Relaxed point defects in TaN (P-62m)

Each is one defect in a periodic cell, named by the atoms that it adds and removes. Nearby atoms may have rearranged, and its site needn't be the most stable one. Unless it was free, the lattice is the bulk crystal's, which may come from another functional.

One N vacancy (N35Ta36), relaxed in r2SCAN:
71
Lattice="-2.6007 4.5045 -8.7252 2.6007 -4.5045 -8.7252 -5.2013 -9.009 0" pbc="T T T"
Ta -5.17 -9.01 -14.557
N -3.624 -6.275 -14.534
Ta -2.604 -4.509 -14.542
N -1.015 -1.758 -14.543
Ta -2.595 -7.508 -13.076
Ta -5.203 -6.01 -13.097
Ta -0.002 -3.002 -13.085
Ta -2.597 -1.499 -13.089
N -5.735 -4.504 -11.68
N -3.162 -9.01 -11.623
N -1.013 -7.241 -11.627
N -3.618 -6.277 -11.634
Ta -2.61 -4.503 -11.634
N -0.57 -4.504 -11.633
N -3.616 -2.729 -11.639
N 1.584 -2.75 -11.627
N -1.016 -1.765 -11.63
N -3.164 0.001 -11.631
Ta -0.003 0.004 -11.634
N -1.026 1.767 -11.644
Ta -2.601 -10.527 -10.177
Ta -2.599 -7.505 -10.173
Ta -5.215 -6.003 -10.192
Ta 0.002 -5.997 -10.177
Ta -5.212 -3.006 -10.192
Ta -0.001 -3.012 -10.176
Ta -2.599 -1.502 -10.176
Ta -2.603 1.514 -10.181
N -3.166 -9.015 -8.725
N -6.227 -7.212 -8.725
N -1.019 -7.243 -8.725
N -3.659 -6.276 -8.725
N 1.596 -6.231 -8.725
Ta -7.699 -4.506 -8.725
Ta -2.647 -4.504 -8.725
N -0.585 -4.505 -8.725
N 1.596 -2.78 -8.725
N -3.658 -2.731 -8.725
N -6.225 -1.799 -8.725
N -1.02 -1.766 -8.725
N -3.165 0.005 -8.725
Ta -0.006 0.011 -8.725
Ta -2.601 -10.527 -7.273
Ta -2.599 -7.505 -7.277
Ta -5.215 -6.003 -7.259
Ta 0.002 -5.997 -7.274
Ta -5.212 -3.006 -7.258
Ta -0.001 -3.012 -7.274
Ta -2.599 -1.502 -7.274
Ta -2.603 1.514 -7.27
N -3.162 -9.01 -5.827
N -1.013 -7.241 -5.824
N -3.618 -6.277 -5.816
N -5.735 -4.504 -5.77
Ta -2.61 -4.503 -5.817
N -0.57 -4.504 -5.817
N -3.616 -2.729 -5.811
N 1.584 -2.75 -5.823
N -1.016 -1.765 -5.82
N -3.164 0.001 -5.819
Ta -0.003 0.004 -5.816
N -1.026 1.767 -5.807
Ta -2.595 -7.508 -4.375
Ta -5.203 -6.01 -4.353
Ta -0.002 -3.002 -4.366
Ta -2.597 -1.499 -4.361
Ta -5.17 -9.01 -2.893
N -3.624 -6.275 -2.916
Ta -2.604 -4.509 -2.909
N -1.015 -1.758 -2.907
Ta -2.608 -4.515 0
